Relaxed point defects in Be2CdMgS4 (Pc)

Each is one defect in a periodic cell, named by the atoms that it adds and removes. Nearby atoms may have rearranged, and its site needn't be the most stable one. Unless it was free, the lattice is the bulk crystal's, which may come from another functional.

P in place of one S atom (Be16Cd8Mg8PS31, charge +3), loosely relaxed in r2SCAN:
64
Lattice="-6.1228 7.6012 -6.4115 -6.1228 -7.6012 -6.4115 -6.1235 7.6012 6.4122" pbc="T T T"
S -13.235 2.582 -9.896
S -10.102 1.128 -9.237
Be -12.191 0.981 -9.01
S -9.675 -3.073 -8.932
Mg -9.25 0.889 -6.993
Be -9.603 4.526 -7.049
Be -9.182 -2.895 -6.854
Be -15.333 4.732 -6.908
P -7.123 6.274 -6.884
S -13.213 4.955 -6.793
S -7.078 -2.736 -6.716
S -9.156 6.345 -6.177
S -10.143 -1.179 -6.088
Be -6.146 -1.019 -5.972
S -16.1 6.516 -5.959
Be -12.878 6.744 -5.939
Cd -12.262 2.815 -5.839
S -9.697 2.983 -5.783
Cd -6.085 -4.817 -5.741
Cd -5.992 2.378 -5.725
Be -5.766 6.559 -5.35
S -6.835 -0.708 -3.973
S -12.83 6.868 -3.929
Mg -9.277 -1.005 -3.833
Be -9.201 2.852 -3.673
Be -15.312 10.398 -3.677
S -7.101 2.652 -3.558
Mg -15.27 6.635 -3.646
Mg -9.075 6.622 -3.647
S -6.643 6.844 -3.619
Be -9.221 10.421 -3.631
S -13.215 2.655 -3.548
S -13.218 10.267 -3.397
Be -12.232 0.938 -2.959
S -4.061 1.097 -2.952
S -10.128 1.111 -2.913
S -10.121 8.677 -2.861
Cd -6.217 -2.794 -2.756
Be -6.18 0.908 -2.796
Be -12.23 8.538 -2.739
S -3.666 -3.03 -2.629
Cd -12.222 4.762 -2.609
S -9.721 4.56 -2.55
Cd -6.034 4.648 -2.471
S -9.815 12.18 -2.513
S -12.945 8.198 -0.774
S -6.733 0.77 -0.716
Mg -9.217 1.013 -0.662
Mg -3.204 1.125 -0.728
S -6.757 8.344 -0.658
Mg -9.194 8.541 -0.606
Be -9.216 4.737 -0.463
S -7.128 4.943 -0.265
S -10.158 6.467 0.313
Be -6.127 6.642 0.431
S -9.736 10.623 0.644
Cd -6.145 2.848 0.697
S -9.72 2.98 0.663
S -3.621 2.997 0.71
S -6.792 6.894 2.401
Mg -9.228 6.642 2.535
Be -9.192 10.438 2.714
Cd -6.226 4.869 3.813
S -6.842 8.328 5.458

P in place of one S atom (Be16Cd8Mg8PS31, charge +2, atomic moments summing to 0.6 μB), relaxed in r2SCAN:
64
Lattice="-6.1228 7.6012 -6.4115 -6.1228 -7.6012 -6.4115 -6.1235 7.6012 6.4122" pbc="T T T"
S -13.186 2.567 -9.943
S -10.113 1.129 -9.21
S -9.712 -2.997 -8.923
S -15.821 4.57 -8.921
S -9.702 4.588 -8.898
Be -12.084 1.355 -8.789
Mg -9.197 0.936 -6.939
Be -15.263 4.758 -6.881
Be -9.179 -2.846 -6.827
Be -9.388 4.729 -6.802
S -7.073 -2.646 -6.705
S -13.192 4.975 -6.733
P -7.263 5.04 -6.392
S -16.112 6.547 -6.077
S -10.22 6.505 -6.082
S -10.113 -1.13 -6.013
Be -6.108 -0.959 -5.911
Be -12.313 6.709 -5.948
Cd -6.059 -4.773 -5.849
Cd -6.047 2.68 -5.817
Cd -12.302 2.824 -5.785
S -9.788 2.978 -5.704
S -6.984 6.122 -4.59
S -6.758 -0.738 -3.904
S -12.9 6.916 -3.911
Mg -9.199 -0.965 -3.763
Mg -15.33 6.644 -3.765
Mg -9.417 6.575 -3.82
S -7.12 2.564 -3.556
Be -9.233 2.823 -3.645
Be -9.195 10.425 -3.638
Be -15.274 10.472 -3.611
S -13.225 2.647 -3.485
S -13.169 10.302 -3.398
Be -12.246 0.956 -2.761
S -10.137 1.106 -2.833
S -4.01 1.134 -2.849
S -10.101 8.694 -2.832
Be -6.124 0.906 -2.73
Be -12.234 8.538 -2.716
Cd -6.113 -2.81 -2.647
Cd -12.258 4.811 -2.622
S -9.732 4.559 -2.496
Cd -6.063 4.578 -2.542
S -6.745 0.781 -0.699
S -12.887 8.283 -0.709
S -6.789 8.292 -0.67
Mg -3.14 0.976 -0.584
Mg -9.153 1.05 -0.616
Mg -9.242 8.559 -0.563
Be -9.188 4.77 -0.428
S -7.072 4.987 -0.314
Be -11.973 14.446 0.228
S -10.116 6.483 0.388
Be -6.089 6.641 0.515
Cd -6.114 2.841 0.658
S -9.682 3.03 0.728
S -3.584 3.014 0.707
S -9.709 10.648 0.684
S -6.772 6.867 2.535
Mg -9.227 6.649 2.646
Be -9.194 10.456 2.768
Cd -6.059 4.853 3.866
S -6.778 8.344 5.655

P in place of one S atom (Be16Cd8Mg8PS31, charge +1), relaxed in r2SCAN:
64
Lattice="-6.1228 7.6012 -6.4115 -6.1228 -7.6012 -6.4115 -6.1235 7.6012 6.4122" pbc="T T T"
S -13.184 2.562 -9.951
S -10.098 1.132 -9.208
S -9.717 -3.002 -8.928
S -15.824 4.56 -8.924
S -9.715 4.59 -8.911
Be -12.077 1.35 -8.803
Mg -9.162 0.953 -6.935
Be -15.276 4.743 -6.869
Be -9.175 -2.848 -6.837
Be -9.316 4.757 -6.817
S -7.07 -2.649 -6.693
S -13.199 4.97 -6.726
P -7.203 4.964 -6.418
S -16.152 6.532 -6.103
S -10.222 6.5 -6.085
S -10.104 -1.122 -6.024
Cd -6.037 -4.774 -5.852
Be -6.109 -0.956 -5.916
Be -12.309 6.702 -5.934
Cd -12.291 2.819 -5.792
Cd -6.111 2.786 -5.839
S -9.788 2.993 -5.713
S -6.963 6.136 -4.592
S -6.756 -0.746 -3.896
S -12.922 6.922 -3.903
Mg -9.198 -0.973 -3.767
Mg -15.358 6.635 -3.793
Mg -9.352 6.563 -3.849
Be -9.212 2.814 -3.651
Be -9.2 10.417 -3.642
Be -15.256 10.483 -3.611
S -7.115 2.538 -3.517
S -13.219 2.67 -3.495
S -13.151 10.33 -3.381
Be -12.258 0.971 -2.773
S -10.14 1.102 -2.842
S -4.004 1.125 -2.834
S -10.096 8.673 -2.847
Be -6.126 0.903 -2.709
Be -12.239 8.544 -2.705
Cd -6.116 -2.816 -2.64
Cd -6.095 4.623 -2.622
Cd -12.256 4.83 -2.615
S -9.732 4.56 -2.502
S -6.749 0.764 -0.677
S -12.856 8.286 -0.69
S -6.792 8.29 -0.689
Mg -9.163 1.029 -0.619
Mg -3.117 0.962 -0.577
Mg -9.257 8.558 -0.566
Be -9.168 4.767 -0.436
S -7.053 4.983 -0.338
Be -12.056 14.378 0.123
S -10.107 6.472 0.391
Be -6.087 6.643 0.501
Cd -6.121 2.843 0.661
S -9.659 3.026 0.722
S -3.584 3.011 0.702
S -9.709 10.622 0.69
S -6.77 6.883 2.511
Mg -9.219 6.648 2.649
Be -9.193 10.449 2.761
Cd -6.082 4.914 3.957
S -6.769 8.398 5.644

P in place of one S atom (Be40Cd20Mg20PS79, charge -1), relaxed in r2SCAN:
160
Lattice="0 15.2025 0 12.246 7.6012 6.4112 6.1239 7.6012 -12.8241" pbc="T T T"
Be 6.13 21.872 -12.35
Cd 6.141 10.401 -12.252
Be 6.128 14.269 -12.349
Cd 6.123 17.993 -12.258
S 5.486 6.888 -10.328
S 5.473 14.495 -10.333
Mg 9.197 14.218 -10.184
Mg 9.169 21.843 -10.193
Be 9.197 10.439 -10.071
Be 9.192 18.033 -10.068
S 5.173 10.229 -9.927
S 5.187 17.837 -9.918
S 11.303 17.841 -9.94
S 11.301 25.435 -9.945
S 8.254 8.709 -9.247
Be 12.246 16.129 -9.155
S 8.262 16.304 -9.246
Be 6.127 8.531 -9.145
Cd 6.126 12.402 -9.058
Be 6.131 16.131 -9.145
Cd 6.139 20.005 -9.054
Be 12.236 23.74 -9.146
S 8.621 12.171 -8.958
Cd 12.257 20 -9.049
Cd 12.23 12.407 -8.912
S 8.66 19.783 -8.943
S 5.469 8.305 -7.129
S 5.46 15.917 -7.13
S 11.629 15.949 -7.125
S 11.622 23.515 -7.12
Mg 9.189 8.58 -6.992
Mg 9.186 16.134 -6.991
Mg 15.284 16.159 -6.994
Mg 15.269 23.77 -6.996
Be 9.183 12.361 -6.862
Be 9.193 19.961 -6.863
Be 15.32 19.96 -6.863
Be 15.315 27.554 -6.865
S 5.161 12.567 -6.724
P 11.261 12.608 -6.674
S 5.179 20.161 -6.721
S 11.3 20.173 -6.718
S 17.431 20.166 -6.722
S 17.435 27.771 -6.713
S 8.199 14.095 -6.052
S 8.255 21.692 -6.054
S 14.41 14.095 -6.039
S 14.38 21.682 -6.046
Be 6.126 6.667 -5.949
Be 6.098 14.276 -5.94
Be 12.266 14.272 -5.937
Cd 6.146 17.993 -5.854
Be 12.249 21.879 -5.95
Cd 12.236 25.707 -5.905
Cd 6.118 10.396 -5.846
Cd 12.264 18.015 -5.846
S 8.614 10.602 -5.727
S 8.663 18.209 -5.743
S 14.788 18.22 -5.734
S 14.805 25.805 -5.732
S 5.482 6.888 -3.927
S 5.459 14.492 -3.917
S 11.629 14.533 -3.89
S 11.606 22.086 -3.921
Mg 3.041 6.639 -3.79
Mg 3.024 14.234 -3.781
Mg 9.198 14.222 -3.839
Mg 15.281 14.244 -3.787
Mg 9.163 21.842 -3.798
Mg 15.279 21.848 -3.79
Be 3.062 10.44 -3.651
Be 9.196 10.428 -3.669
Be 3.07 18.04 -3.66
Be 9.193 18.035 -3.663
Be 15.315 18.044 -3.656
Be 15.319 25.645 -3.665
S 5.166 10.237 -3.509
S 11.295 10.205 -3.513
S 5.18 17.835 -3.521
S 11.303 17.846 -3.509
S 8.258 16.298 -2.857
S 2.13 8.709 -2.832
S 8.248 8.706 -2.836
S 2.128 16.317 -2.837
S 14.379 16.326 -2.829
S 14.374 23.919 -2.836
Be 6.122 8.533 -2.741
Cd 6.145 12.405 -2.655
Cd 12.243 12.387 -2.705
Be 6.127 16.128 -2.741
Be 12.251 16.149 -2.713
Be 12.243 23.732 -2.734
Cd 6.139 20.001 -2.646
Cd 12.258 20.006 -2.641
S 2.537 4.585 -2.533
S 2.518 12.182 -2.525
S 8.662 12.185 -2.544
S 14.775 12.184 -2.533
S 8.658 19.784 -2.538
S 14.777 19.79 -2.529
S 5.48 8.311 -0.725
S 5.491 15.914 -0.719
S 11.606 15.921 -0.697
S 11.608 23.507 -0.706
Mg 3.039 8.552 -0.572
Mg 9.166 8.558 -0.588
Mg 3.05 16.157 -0.585
Mg 9.158 16.156 -0.6
Mg 15.28 16.161 -0.58
Mg 15.269 23.761 -0.583
Be 3.071 4.758 -0.451
Be 9.198 12.359 -0.467
Be 15.312 12.356 -0.46
Be 9.19 19.958 -0.457
Be 3.067 12.355 -0.45
Be 15.308 19.961 -0.45
S 5.18 4.966 -0.321
S 5.178 12.562 -0.321
S 11.307 12.569 -0.337
S 11.299 20.167 -0.308
S 2.134 6.48 0.379
S 8.255 6.484 0.355
S 2.138 14.086 0.372
S 8.257 14.081 0.362
S 14.376 14.082 0.368
S 14.367 21.684 0.374
Be 6.124 6.671 0.47
Cd 12.251 10.41 0.548
Be 6.125 14.264 0.465
Be 12.246 14.263 0.466
Be 12.24 21.868 0.48
Cd 6.136 10.395 0.556
Cd 6.14 18.009 0.575
Cd 12.256 18.008 0.575
S 2.537 3.008 0.665
S 2.527 10.61 0.677
S 8.66 10.616 0.668
S 8.663 18.21 0.665
S 14.774 18.215 0.681
S 14.775 25.818 0.676
S 5.503 6.886 2.476
S 5.487 14.481 2.487
S 11.605 14.481 2.49
S 11.594 22.092 2.496
Mg 9.136 6.627 2.624
Mg 9.157 14.242 2.622
Be 9.193 10.44 2.749
Be 9.19 18.047 2.753
S 11.305 10.235 2.887
S 11.303 17.827 2.902
S 8.26 8.719 3.568
S 8.251 16.316 3.565
Be 12.244 8.532 3.677
Be 12.247 16.124 3.679
Cd 12.259 12.395 3.77
Cd 12.237 20.002 3.774
S 8.659 12.183 3.88
S 8.672 19.781 3.872
S 11.611 8.316 5.699
S 11.601 15.906 5.696

P in place of one S atom (Be40Cd20Mg20PS79, atomic moments summing to 0.5 μB), relaxed in r2SCAN:
160
Lattice="0 15.2025 0 12.246 7.6012 6.4112 6.1239 7.6012 -12.8241" pbc="T T T"
Cd 6.133 10.402 -12.257
Be 6.124 14.269 -12.35
Cd 6.133 18.002 -12.264
Be 6.128 21.877 -12.348
S 5.486 6.894 -10.326
S 5.472 14.498 -10.333
Mg 9.165 14.235 -10.191
Mg 9.158 21.842 -10.198
Be 9.183 10.436 -10.071
Be 9.185 18.037 -10.074
S 5.173 10.237 -9.925
S 5.172 17.84 -9.934
S 11.295 17.814 -9.939
S 11.292 25.413 -9.946
S 8.247 8.713 -9.25
S 8.249 16.313 -9.249
Be 12.238 23.712 -9.161
Be 6.12 8.536 -9.139
Cd 6.121 12.411 -9.054
Be 6.116 16.139 -9.146
Be 12.25 16.126 -9.135
Cd 6.134 20.002 -9.053
Cd 12.254 19.985 -9.059
Cd 12.3 12.311 -9.001
S 8.643 12.179 -8.941
S 8.654 19.783 -8.945
S 5.465 8.306 -7.123
S 5.45 15.924 -7.132
S 11.601 15.933 -7.118
S 11.589 23.487 -7.147
Mg 9.149 8.562 -6.997
Mg 9.148 16.156 -6.988
Mg 15.293 16.17 -6.996
Mg 15.286 23.764 -6.998
Be 9.187 19.961 -6.867
Be 15.314 19.965 -6.868
Be 15.332 27.575 -6.86
Be 9.112 12.37 -6.841
S 5.158 12.578 -6.72
P 11.227 12.633 -6.668
S 5.173 20.168 -6.721
S 11.296 20.168 -6.728
S 17.423 20.17 -6.725
S 17.439 27.776 -6.724
S 8.19 14.104 -6.035
S 14.402 14.105 -6.038
S 8.247 21.686 -6.048
S 14.373 21.689 -6.05
Cd 12.271 25.618 -5.985
Be 6.119 6.667 -5.936
Be 6.08 14.291 -5.932
Be 12.281 14.312 -5.917
Be 12.245 21.866 -5.946
Cd 6.093 10.399 -5.839
Cd 6.131 17.998 -5.847
Cd 12.262 18.017 -5.837
S 8.61 10.608 -5.735
S 8.649 18.219 -5.739
S 14.782 18.223 -5.738
S 14.789 25.825 -5.749
S 5.478 6.893 -3.913
S 5.451 14.497 -3.91
S 11.604 14.513 -3.9
S 11.592 22.098 -3.931
Mg 3.035 6.638 -3.788
Mg 3.016 14.244 -3.788
Mg 9.156 14.25 -3.804
Mg 15.289 14.252 -3.784
Mg 9.15 21.839 -3.793
Mg 15.276 21.847 -3.793
Be 3.057 10.442 -3.655
Be 9.179 10.445 -3.675
Be 3.064 18.043 -3.66
Be 9.183 18.043 -3.661
Be 15.311 18.048 -3.659
Be 15.309 25.65 -3.668
S 11.301 10.253 -3.603
S 5.164 10.229 -3.495
S 5.172 17.84 -3.516
S 11.293 17.843 -3.511
S 14.371 23.925 -2.852
S 2.129 8.712 -2.837
S 8.255 8.716 -2.835
S 2.125 16.321 -2.837
S 8.244 16.319 -2.84
S 14.373 16.326 -2.834
Be 12.242 23.757 -2.775
Be 6.124 8.529 -2.718
Cd 6.133 12.408 -2.654
Cd 12.256 12.399 -2.654
Be 6.115 16.136 -2.735
Be 12.246 16.15 -2.715
Cd 6.128 20.004 -2.64
Cd 12.248 20.015 -2.647
S 2.531 4.584 -2.529
S 2.522 12.187 -2.531
S 8.655 12.189 -2.543
S 14.776 12.19 -2.536
S 8.646 19.786 -2.532
S 14.768 19.791 -2.536
S 5.479 8.296 -0.689
S 5.478 15.909 -0.714
S 11.599 15.918 -0.701
S 11.594 23.538 -0.745
Mg 3.033 8.56 -0.581
Mg 9.15 8.562 -0.58
Mg 3.034 16.16 -0.583
Mg 9.155 16.16 -0.59
Mg 15.271 16.164 -0.58
Mg 15.261 23.773 -0.592
Be 3.063 4.758 -0.45
Be 3.064 12.362 -0.455
Be 9.187 12.363 -0.463
Be 15.31 12.362 -0.457
Be 9.186 19.96 -0.456
Be 15.3 19.968 -0.458
S 5.172 4.961 -0.308
S 5.174 12.562 -0.321
S 11.297 12.568 -0.323
S 11.293 20.178 -0.313
S 2.131 6.484 0.375
S 8.252 6.483 0.368
S 2.131 14.087 0.37
S 8.25 14.085 0.363
S 14.372 14.085 0.368
S 14.363 21.694 0.361
Be 6.124 6.647 0.5
Be 6.121 14.261 0.463
Be 12.244 14.267 0.471
Be 12.236 21.889 0.452
Cd 6.135 10.404 0.559
Cd 12.254 10.408 0.563
Cd 6.138 18 0.554
Cd 12.252 18.011 0.566
S 2.527 3.013 0.675
S 2.53 10.617 0.672
S 8.654 10.622 0.67
S 8.656 18.216 0.674
S 14.773 18.224 0.675
S 14.771 25.824 0.675
S 5.496 6.844 2.542
S 5.479 14.469 2.482
S 11.599 14.489 2.492
S 11.598 22.105 2.479
Mg 9.154 6.645 2.622
Mg 9.155 14.24 2.62
Be 9.188 10.443 2.748
Be 9.194 18.035 2.751
S 11.297 10.239 2.891
S 11.301 17.833 2.896
S 8.254 8.719 3.574
S 8.243 16.316 3.572
Be 12.245 8.539 3.674
Be 12.247 16.131 3.676
Cd 12.258 12.402 3.769
Cd 12.25 20.009 3.764
S 8.651 12.184 3.879
S 8.687 19.785 3.881
S 11.609 8.315 5.696
S 11.604 15.909 5.696
